Relaxed surfaces of Y4TaN5 (I4)

Miller indices refer to the conventional cell with roughly a = 7.5 Å, c = 4.9 Å. A slab's termination, or an adsorbate's site, needn't be the most stable one. Unless it was free, the lattice is the bulk crystal's, which may come from another functional.

A (001) slab with H added as an adsorbate (1 H, 15 N, 3 Ta and 12 Y atoms), relaxed in RPBE with the first 19 atoms held:
31
Lattice="7.5712 0 0 0 7.5712 0 0 0 20.6748" pbc="T T F"
Y 2.259 0.79 6.708
N 4.493 1.691 6.676
Y 6.781 2.259 6.708
N 1.691 3.078 6.676
N 5.88 4.493 6.676
Y 0.79 5.313 6.708
N 3.078 5.88 6.676
Y 5.313 6.781 6.708
N 0 0 6.758
Ta 3.786 3.786 6.912
N 3.786 3.786 8.859
N 2.097 0.702 9.13
Y 4.559 1.502 9.111
N 6.869 2.097 9.13
Y 1.502 3.012 9.111
Y 6.069 4.559 9.111
N 0.702 5.474 9.13
Y 3.012 6.069 9.111
N 5.474 6.869 9.13
Ta 0 0 9.182
N 0 -0.001 11.328
Y 2.291 0.821 11.505
N 4.486 1.711 11.514
Y 6.75 2.291 11.505
N 1.711 3.086 11.514
Ta 3.786 3.786 11.517
N 5.859 4.485 11.515
Y 0.82 5.28 11.505
N 3.086 5.86 11.515
Y 5.28 6.75 11.505
H 3.783 3.782 13.309

A (001) slab with H added as an adsorbate (1 H, 15 N, 3 Ta and 12 Y atoms), relaxed in RPBE with the first 19 atoms held:
31
Lattice="7.5712 0 0 0 7.5712 0 0 0 20.6748" pbc="T T F"
Y 2.259 0.79 6.708
N 4.493 1.691 6.676
Y 6.781 2.259 6.708
N 1.691 3.078 6.676
N 5.88 4.493 6.676
Y 0.79 5.313 6.708
N 3.078 5.88 6.676
Y 5.313 6.781 6.708
N 0 0 6.758
Ta 3.786 3.786 6.912
N 3.786 3.786 8.859
N 2.097 0.702 9.13
Y 4.559 1.502 9.111
N 6.869 2.097 9.13
Y 1.502 3.012 9.111
Y 6.069 4.559 9.111
N 0.702 5.474 9.13
Y 3.012 6.069 9.111
N 5.474 6.869 9.13
Ta 0.011 0.021 9.226
Ta 3.809 3.807 11.084
N 7.55 7.505 11.201
N 1.781 3.168 11.402
N 4.479 1.684 11.509
N 5.886 4.473 11.513
Y 0.854 5.281 11.509
N 3.104 5.875 11.493
Y 5.256 6.734 11.517
Y 2.23 0.932 11.694
Y 6.749 2.275 11.664
H 0.624 1.502 13.274

A (001) slab with OH added as an adsorbate (1 H, 15 N, 1 O, 3 Ta and 12 Y atoms), relaxed in RPBE with the first 19 atoms held:
32
Lattice="7.5712 0 0 0 7.5712 0 0 0 20.6748" pbc="T T F"
Y 2.317 0.849 6.653
N 4.484 1.702 6.672
Y 6.723 2.317 6.653
N 1.702 3.088 6.672
N 5.869 4.484 6.672
Y 0.849 5.255 6.653
N 3.088 5.869 6.672
Y 5.255 6.723 6.653
N 0 0 6.839
Ta 3.786 3.786 7.071
Ta 0 0 8.859
N 2.097 0.702 9.045
N 6.869 2.097 9.045
N 0.702 5.474 9.045
N 5.474 6.869 9.045
Y 4.559 1.502 9.063
Y 1.502 3.012 9.063
Y 6.069 4.559 9.063
Y 3.012 6.069 9.063
N 3.795 3.788 9.134
N 7.544 7.52 11.113
Ta 3.788 3.809 11.157
N 1.783 3.181 11.381
Y 0.804 5.34 11.423
Y 5.305 6.778 11.443
N 4.477 1.681 11.489
N 5.903 4.484 11.477
N 3.098 5.889 11.462
Y 6.779 2.232 11.636
Y 2.184 0.878 11.655
O 0.614 1.419 13.38
H 0.939 2.091 14

A (001) slab with OH added as an adsorbate (1 H, 15 N, 1 O, 3 Ta and 12 Y atoms), relaxed in RPBE with the first 19 atoms held:
32
Lattice="7.5712 0 0 0 7.5712 0 0 0 20.6748" pbc="T T F"
Y 2.259 0.79 6.708
N 4.493 1.691 6.676
Y 6.781 2.259 6.708
N 1.691 3.078 6.676
N 5.88 4.493 6.676
Y 0.79 5.313 6.708
N 3.078 5.88 6.676
Y 5.313 6.781 6.708
N 0 0 6.758
Ta 3.786 3.786 6.912
N 3.786 3.786 8.859
N 2.097 0.702 9.13
Y 4.559 1.502 9.111
N 6.869 2.097 9.13
Y 1.502 3.012 9.111
Y 6.069 4.559 9.111
N 0.702 5.474 9.13
Y 3.012 6.069 9.111
N 5.474 6.869 9.13
Ta 0.011 0.024 9.219
Ta 3.804 3.817 11.081
N 7.548 7.508 11.193
N 1.807 3.187 11.409
N 4.479 1.665 11.511
N 5.889 4.468 11.519
Y 0.853 5.29 11.498
N 3.103 5.888 11.495
Y 5.258 6.738 11.514
Y 2.227 0.924 11.707
Y 6.734 2.265 11.689
O 0.599 1.435 13.41
H 0.905 2.091 14.057

A (130) slab with H added as an adsorbate (1 H, 40 N, 8 Ta and 32 Y atoms), relaxed in RPBE with the first 40 atoms held:
81
Lattice="9.8358 0 0 2.4589 11.9712 0 0 0 22.8482" pbc="T T F"
N 2.465 4.796 6.53
N 7.383 4.796 6.53
Y 2.446 2.436 6.599
Y 7.364 2.436 6.599
Y 4.908 4.765 6.615
Y 9.826 4.765 6.615
Y 2.477 7.222 6.649
Y 7.395 7.222 6.649
N 4.894 7.503 6.577
N 9.812 7.503 6.577
N 4.899 11.652 6.551
N 9.817 11.652 6.551
Y 2.459 11.937 6.606
Y 7.377 11.937 6.606
N 2.164 9.576 6.69
N 7.082 9.576 6.69
N 4.893 2.389 6.755
N 9.811 2.389 6.755
Ta 5.135 9.567 6.886
Ta 10.053 9.567 6.886
N 4.941 0.165 8.888
N 9.859 0.165 8.888
N 2.269 2.402 8.869
Ta 5.072 2.404 8.939
N 7.186 2.402 8.869
Ta 9.99 2.404 8.939
N 4.935 4.647 8.914
N 9.853 4.647 8.914
N 4.98 9.566 8.889
N 9.898 9.566 8.889
Y 2.46 0.036 8.989
Y 7.378 0.036 8.989
Y 2.456 4.802 8.988
Y 7.374 4.802 8.988
Y 4.92 7.136 9.044
Y 9.837 7.136 9.044
N 2.497 7.189 9.062
N 7.415 7.189 9.062
Y 2.495 9.558 9.068
Y 7.412 9.558 9.068
Y 0.046 0.005 11.29
Y 4.966 0.023 11.282
Y 2.464 2.447 11.294
N 4.963 2.392 11.282
Y 7.382 2.435 11.317
N 9.872 2.386 11.288
N 2.532 0.032 11.441
Y 4.922 4.782 11.373
Y 9.809 4.774 11.361
N 2.473 4.929 11.427
N 7.377 4.921 11.445
Ta 2.688 7.179 11.445
Ta 7.454 7.181 11.418
Y 9.851 9.528 11.377
Y 4.931 9.55 11.372
N 4.736 7.186 11.515
N 9.542 7.173 11.484
N 2.494 9.393 11.47
N 7.404 9.438 11.463
N 9.913 11.967 11.47
Ta 2.68 0.033 13.442
N 2.321 7.145 13.436
Ta 10.081 11.96 13.476
N 4.625 0.024 13.647
N 7.316 7.196 13.6
Y 4.937 2.365 13.707
Y 9.856 2.353 13.705
Y 2.432 4.784 13.726
Y 7.342 4.818 13.745
Y 9.781 7.137 13.742
Y 7.367 9.637 13.74
N 4.938 9.969 13.712
N 12.026 11.947 13.67
N 2.432 2.125 13.761
N 7.36 2.052 13.777
N 4.901 4.787 13.839
N 9.815 4.777 13.809
N 9.817 9.892 13.812
Y 4.86 7.17 13.906
Y 2.535 9.561 13.888
H 3.655 8.248 15.486

A (130) slab with H added as an adsorbate (1 H, 40 N, 8 Ta and 32 Y atoms), relaxed in RPBE with the first 40 atoms held:
81
Lattice="9.8358 0 0 2.4589 11.9712 0 0 0 22.8482" pbc="T T F"
N 2.465 4.796 6.53
N 7.383 4.796 6.53
Y 2.446 2.436 6.599
Y 7.364 2.436 6.599
Y 4.908 4.765 6.615
Y 9.826 4.765 6.615
Y 2.477 7.222 6.649
Y 7.395 7.222 6.649
N 4.894 7.503 6.577
N 9.812 7.503 6.577
N 4.899 11.652 6.551
N 9.817 11.652 6.551
Y 2.459 11.937 6.606
Y 7.377 11.937 6.606
N 2.164 9.576 6.69
N 7.082 9.576 6.69
N 4.893 2.389 6.755
N 9.811 2.389 6.755
Ta 5.135 9.567 6.886
Ta 10.053 9.567 6.886
N 4.941 0.165 8.888
N 9.859 0.165 8.888
N 2.269 2.402 8.869
Ta 5.072 2.404 8.939
N 7.186 2.402 8.869
Ta 9.99 2.404 8.939
N 4.935 4.647 8.914
N 9.853 4.647 8.914
N 4.98 9.566 8.889
N 9.898 9.566 8.889
Y 2.46 0.036 8.989
Y 7.378 0.036 8.989
Y 2.456 4.802 8.988
Y 7.374 4.802 8.988
Y 4.92 7.136 9.044
Y 9.837 7.136 9.044
N 2.497 7.189 9.062
N 7.415 7.189 9.062
Y 2.495 9.558 9.068
Y 7.412 9.558 9.068
Y 0.053 0.018 11.293
Y 4.93 0.02 11.29
Y 2.479 2.411 11.323
N 4.963 2.398 11.292
Y 7.388 2.449 11.308
N 9.876 2.38 11.289
Y 4.909 4.8 11.364
Y 9.865 4.772 11.367
N 2.477 4.908 11.435
N 7.407 4.934 11.433
Ta 2.377 7.176 11.428
N 4.665 7.184 11.447
Ta 7.699 7.174 11.423
Y 4.928 9.547 11.38
Y 9.861 9.548 11.363
N 2.496 0.003 11.475
N 7.424 0.026 11.457
N 9.861 7.172 11.465
N 2.479 9.449 11.469
N 7.41 9.409 11.454
Ta 7.57 0.016 13.454
Ta 2.711 0.008 13.634
N 9.497 0.008 13.617
N 2.457 7.202 13.633
N 7.375 7.187 13.565
N 2.488 2.163 13.708
Y 9.883 2.342 13.729
Y 4.946 2.375 13.713
Y 2.465 4.783 13.742
Y 7.394 4.833 13.732
Y 4.884 7.172 13.689
Y 7.4 9.585 13.744
N 4.94 9.804 13.725
N 7.102 11.969 13.719
N 7.357 2.083 13.766
N 4.933 4.786 13.79
N 9.857 4.762 13.831
Y 9.882 7.141 13.762
Y 2.483 9.641 13.769
N 9.827 9.898 13.802
H 2.018 0.013 15.368

A (130) slab with OH added as an adsorbate (1 H, 40 N, 1 O, 8 Ta and 32 Y atoms), relaxed in RPBE with the first 40 atoms held:
82
Lattice="9.8358 0 0 2.4589 11.9712 0 0 0 22.8482" pbc="T T F"
N 2.465 4.796 6.53
N 7.383 4.796 6.53
Y 2.446 2.436 6.599
Y 7.364 2.436 6.599
Y 4.908 4.765 6.615
Y 9.826 4.765 6.615
Y 2.477 7.222 6.649
Y 7.395 7.222 6.649
N 4.894 7.503 6.577
N 9.812 7.503 6.577
N 4.899 11.652 6.551
N 9.817 11.652 6.551
Y 2.459 11.937 6.606
Y 7.377 11.937 6.606
N 2.164 9.576 6.69
N 7.082 9.576 6.69
N 4.893 2.389 6.755
N 9.811 2.389 6.755
Ta 5.135 9.567 6.886
Ta 10.053 9.567 6.886
N 4.941 0.165 8.888
N 9.859 0.165 8.888
N 2.269 2.402 8.869
Ta 5.072 2.404 8.939
N 7.186 2.402 8.869
Ta 9.99 2.404 8.939
N 4.935 4.647 8.914
N 9.853 4.647 8.914
N 4.98 9.566 8.889
N 9.898 9.566 8.889
Y 2.46 0.036 8.989
Y 7.378 0.036 8.989
Y 2.456 4.802 8.988
Y 7.374 4.802 8.988
Y 4.92 7.136 9.044
Y 9.837 7.136 9.044
N 2.497 7.189 9.062
N 7.415 7.189 9.062
Y 2.495 9.558 9.068
Y 7.412 9.558 9.068
Y 0.047 0.003 11.293
Y 4.968 0.025 11.278
Y 2.463 2.447 11.291
N 4.963 2.393 11.28
Y 7.382 2.435 11.315
N 9.872 2.384 11.287
N 2.533 0.033 11.44
Y 4.92 4.781 11.372
Y 9.807 4.773 11.358
N 2.472 4.929 11.425
N 7.376 4.921 11.443
Ta 2.684 7.182 11.441
Ta 7.458 7.179 11.415
Y 9.85 9.527 11.376
Y 4.928 9.551 11.377
N 4.726 7.187 11.513
N 9.541 7.172 11.487
N 2.492 9.39 11.47
N 7.403 9.436 11.461
N 9.913 11.967 11.47
Ta 2.69 0.04 13.44
N 2.32 7.136 13.433
Ta 10.078 11.961 13.476
N 4.635 0.03 13.646
N 7.306 7.193 13.603
Y 4.941 2.368 13.704
Y 9.854 2.351 13.703
Y 2.428 4.778 13.721
Y 7.343 4.816 13.743
Y 9.78 7.132 13.744
Y 7.371 9.637 13.734
N 4.955 9.988 13.72
N 12.022 11.943 13.671
N 2.434 2.132 13.763
N 7.362 2.058 13.775
N 4.9 4.789 13.839
N 9.814 4.775 13.809
N 9.819 9.887 13.81
Y 4.847 7.161 13.928
Y 2.517 9.556 13.904
O 3.604 8.257 15.621
H 4.159 8.839 16.165

A (130) slab with OH added as an adsorbate (1 H, 40 N, 1 O, 8 Ta and 32 Y atoms), relaxed in RPBE with the first 40 atoms held:
82
Lattice="9.8358 0 0 2.4589 11.9712 0 0 0 22.8482" pbc="T T F"
N 2.465 4.796 6.53
N 7.383 4.796 6.53
Y 2.446 2.436 6.599
Y 7.364 2.436 6.599
Y 4.908 4.765 6.615
Y 9.826 4.765 6.615
Y 2.477 7.222 6.649
Y 7.395 7.222 6.649
N 4.894 7.503 6.577
N 9.812 7.503 6.577
N 4.899 11.652 6.551
N 9.817 11.652 6.551
Y 2.459 11.937 6.606
Y 7.377 11.937 6.606
N 2.164 9.576 6.69
N 7.082 9.576 6.69
N 4.893 2.389 6.755
N 9.811 2.389 6.755
Ta 5.135 9.567 6.886
Ta 10.053 9.567 6.886
N 4.941 0.165 8.888
N 9.859 0.165 8.888
N 2.269 2.402 8.869
Ta 5.072 2.404 8.939
N 7.186 2.402 8.869
Ta 9.99 2.404 8.939
N 4.935 4.647 8.914
N 9.853 4.647 8.914
N 4.98 9.566 8.889
N 9.898 9.566 8.889
Y 2.46 0.036 8.989
Y 7.378 0.036 8.989
Y 2.456 4.802 8.988
Y 7.374 4.802 8.988
Y 4.92 7.136 9.044
Y 9.837 7.136 9.044
N 2.497 7.189 9.062
N 7.415 7.189 9.062
Y 2.495 9.558 9.068
Y 7.412 9.558 9.068
Y 0.036 0.023 11.281
Y 4.959 0.02 11.279
Y 2.464 2.446 11.299
N 4.956 2.393 11.275
Y 7.38 2.44 11.306
N 9.875 2.39 11.284
N 2.524 0.022 11.449
Y 4.926 4.785 11.385
Y 9.822 4.774 11.364
N 2.478 4.945 11.445
N 7.389 4.923 11.444
Ta 7.509 7.17 11.434
Y 4.931 9.536 11.382
Y 9.828 9.538 11.366
N 7.44 0.007 11.459
Ta 2.683 7.17 11.461
N 4.691 7.182 11.495
N 9.586 7.174 11.493
N 2.484 9.408 11.473
N 7.397 9.425 11.472
Ta 2.683 0.024 13.452
Ta 7.583 0.008 13.462
N 2.401 7.185 13.531
N 7.349 7.182 13.556
N 4.63 0.004 13.651
Y 4.94 2.361 13.705
Y 9.851 2.353 13.702
Y 2.446 4.783 13.743
Y 7.362 4.792 13.744
N 11.987 11.968 13.653
N 2.429 2.105 13.771
N 7.352 2.076 13.769
N 4.917 4.733 13.797
N 9.835 4.779 13.818
Y 9.801 7.138 13.759
Y 2.464 9.62 13.76
Y 7.362 9.617 13.756
N 9.806 9.892 13.802
N 4.879 9.967 13.763
Y 4.903 7.107 14.057
O 4.804 7.394 16.133
H 4.738 7.555 17.079

A (130) slab (25 N, 5 Ta and 20 Y atoms), relaxed in r2SCAN:
50
Lattice="4.8609 0 0 2.4305 11.8646 0 0 0 25.1548" pbc="T T F"
N 2.434 4.748 7.777
Y 4.846 4.697 7.846
N 4.831 7.457 7.827
N 4.839 11.576 7.841
Y 2.415 2.376 7.855
Y 2.439 7.164 7.868
N 2.135 9.503 7.95
Y 2.431 11.84 7.881
N 4.835 2.353 8.035
Ta 5.065 9.503 8.128
N 2.242 2.37 10.119
N 4.876 4.607 10.125
N 4.91 9.488 10.105
N 4.888 0.151 10.166
Ta 5.01 2.357 10.216
Y 2.428 4.749 10.197
Y 2.43 0.035 10.292
N 2.459 7.131 10.265
Y 4.861 7.078 10.252
Y 2.464 9.493 10.3
N 4.892 2.364 12.404
Y 4.875 4.751 12.539
N 2.45 4.914 12.537
Y 2.442 2.383 12.553
Ta 2.545 7.118 12.577
N 4.735 7.119 12.577
N 2.45 9.324 12.618
Y 4.875 9.486 12.616
Y 2.442 11.855 12.602
N 2.462 0.01 12.751
Ta 2.579 0.015 14.938
Y 4.861 2.338 14.864
Y 2.464 4.745 14.855
N 2.459 7.106 14.89
Y 4.861 7.16 14.903
N 4.673 0.003 15.035
N 2.457 2.222 14.989
N 4.91 4.749 15.05
Y 2.428 9.489 14.958
N 4.875 9.63 15.03
Ta 5.065 4.734 17.028
N 2.405 0.02 17.12
N 2.135 4.735 17.205
Y 2.431 2.397 17.274
N 4.839 2.661 17.314
N 4.831 6.782 17.327
Y 2.439 7.073 17.286
Y 4.846 9.54 17.309
Y 7.276 11.861 17.299
N 2.434 9.49 17.378

A (130) slab with N5TaY2 beyond the crystal's formula (50 N, 10 Ta and 38 Y atoms), relaxed in r2SCAN:
98
Lattice="4.8609 0 0 0 23.7293 0 0 0 25.1548" pbc="T T F"
Y 0.01 4.436 7.74
Y 0.01 0.085 7.793
N 2.362 5.028 7.796
Y 2.445 7.217 7.763
N 4.789 7.601 7.822
N 4.836 11.654 7.835
N 0.009 16.617 7.791
Y 2.428 16.584 7.846
N 2.407 19.225 7.818
N 2.318 23.223 7.82
Y 2.433 11.879 7.864
Y 4.85 14.252 7.865
Y 0.039 19.002 7.864
N 2.128 9.578 7.965
N 2.407 14.247 8.028
N 4.579 21.336 7.955
Ta 0.201 9.566 8.147
Ta 2.663 21.314 8.118
N 4.806 2.297 8.202
Y 2.445 4.684 10.042
Y 2.454 0.088 10.144
N 0.04 0.155 10.128
Ta 0.216 2.342 10.127
N 0.019 4.553 10.072
N 0.046 9.503 10.142
N 4.686 14.252 10.138
N 2.454 16.477 10.143
N 2.509 21.35 10.103
Y 0.005 7.078 10.185
N 2.439 12.035 10.164
Ta 2.569 14.243 10.202
Y 0.006 16.609 10.207
N 2.147 2.364 10.319
N 2.462 7.126 10.323
Y 2.457 9.502 10.295
Y 4.845 11.925 10.262
Y 2.447 18.925 10.262
N 0.049 18.994 10.279
Y 0.063 21.356 10.277
N 4.851 2.363 12.432
Y 0.009 4.729 12.527
N 2.436 4.968 12.513
N 2.458 14.238 12.46
Y 2.436 2.352 12.599
Ta 2.622 7.119 12.577
N 4.65 7.119 12.577
N 2.436 9.27 12.642
Y 0.009 9.509 12.628
Y 2.436 11.886 12.556
Y 0.003 14.241 12.559
Y 2.46 16.6 12.551
N 0.032 16.78 12.566
Ta 0.143 18.983 12.577
N 2.311 18.983 12.577
N 0.032 21.187 12.588
Y 2.46 21.366 12.604
Y 0.003 23.726 12.596
N 2.458 -0.001 12.695
N 4.851 11.875 12.722
N 2.462 7.111 14.832
N 2.147 11.874 14.835
Y 4.845 2.312 14.893
Y 2.457 4.735 14.86
Y 0.063 16.611 14.878
N 0.049 18.973 14.875
Y 2.447 19.042 14.893
Y 0.006 21.358 14.948
N 2.439 2.202 14.991
N 0.046 4.734 15.013
Y 0.005 7.159 14.97
Ta 0.216 11.896 15.028
N 0.04 14.083 15.027
Y 2.454 14.15 15.011
N 2.454 21.49 15.012
Ta 2.569 23.724 14.953
N 4.686 23.715 15.017
Y 2.445 9.554 15.113
N 0.019 9.685 15.083
N 2.509 16.617 15.052
Ta 0.201 4.671 17.008
N 4.806 11.941 16.953
Ta 2.663 16.652 17.037
N 2.407 23.72 17.127
N 2.128 4.659 17.19
N 4.579 16.631 17.2
Y 2.433 2.359 17.291
N 4.836 2.584 17.32
N 4.789 6.637 17.333
N 2.318 14.744 17.335
N 2.407 18.742 17.337
Y 0.039 18.964 17.291
Y 2.428 21.383 17.309
Y 4.85 23.715 17.29
Y 2.445 7.021 17.392
N 2.362 9.21 17.359
Y 0.01 9.802 17.415
Y 0.01 14.152 17.362
N 0.009 21.35 17.364

A (130) slab with N4Y4 beyond the crystal's formula (44 N, 8 Ta and 36 Y atoms), relaxed in r2SCAN:
88
Lattice="4.8609 0 0 0 23.7293 0 0 0 27.1898" pbc="T T F"
Y 4.856 0.008 7.537
Y 2.404 21.467 7.596
N 4.854 21.634 7.561
N 2.37 23.642 7.895
N 4.611 0.241 9.783
Ta 2.614 0.375 9.827
N 2.434 21.06 9.766
Y 4.842 21.083 9.824
N 2.478 2.353 9.879
Y 0.026 2.614 9.919
Y 2.442 4.927 9.933
Y 0.011 7.243 10.046
N 2.453 7.253 9.996
N 4.847 9.841 10.139
N 0.007 18.737 10.081
Y 2.41 18.714 10.105
N 4.849 4.918 10.181
Y 2.463 9.6 10.169
N 4.85 13.93 10.23
Y 4.855 16.445 10.231
N 2.143 11.872 10.325
Y 2.449 14.14 10.272
N 2.385 16.43 10.441
Ta 0.204 11.869 10.515
N 2.453 0.02 11.952
N 0.031 2.624 12.162
N 2.251 4.809 12.215
Y 2.419 21.33 12.201
Y 0.015 23.726 12.152
Y 2.446 2.453 12.268
Ta 0.187 4.839 12.303
N 0.041 7.018 12.345
Y 2.453 7.164 12.416
N 2.437 18.771 12.386
Y 4.843 18.935 12.442
N 0.007 21.343 12.368
N 0.058 11.838 12.502
N 4.651 16.551 12.536
Y 0.02 9.45 12.567
N 2.481 9.504 12.603
N 2.455 14.35 12.606
Ta 2.589 16.516 12.589
Y 2.469 11.85 12.681
Y 4.854 14.227 12.701
Y 2.424 0.01 14.489
Y 0.039 2.387 14.509
N 0.05 4.734 14.587
Y 2.45 4.788 14.623
Ta 0.159 21.451 14.6
N 0.024 23.617 14.584
N 2.489 2.4 14.688
Y 2.412 19.032 14.748
N 2.221 21.415 14.653
Y 0.023 7.073 14.774
N 2.471 7.22 14.845
N 2.438 16.624 14.822
N 0.007 19.196 14.804
Ta 2.618 9.399 14.887
Y 0.015 11.785 14.922
N 4.682 9.429 14.975
N 2.461 11.614 15.028
Y 2.445 14.241 15.038
Y 4.849 16.636 14.989
N 0.023 14.217 15.238
Ta 2.634 2.368 16.675
N 4.815 21.537 16.749
Y 0.019 0.098 16.918
N 4.573 2.366 16.865
N 2.42 0.308 16.96
Y 0.033 4.637 17.02
N 2.418 9.32 17.008
Y 2.425 21.521 16.959
N 2.417 4.397 17.051
Y 2.441 6.994 17.144
N 2.437 19.23 17.109
Y 4.84 19.253 17.085
N 0.023 6.985 17.194
Y 0.012 9.31 17.257
Y 2.457 11.624 17.271
N 0.047 11.885 17.311
Ta 0.183 13.863 17.363
N 2.18 13.996 17.407
N 0.004 16.907 17.423
Y 2.411 16.883 17.365
N 4.8 14.325 19.295
N 2.424 16.333 19.628
Y 4.835 16.5 19.594
Y 2.426 14.23 19.653
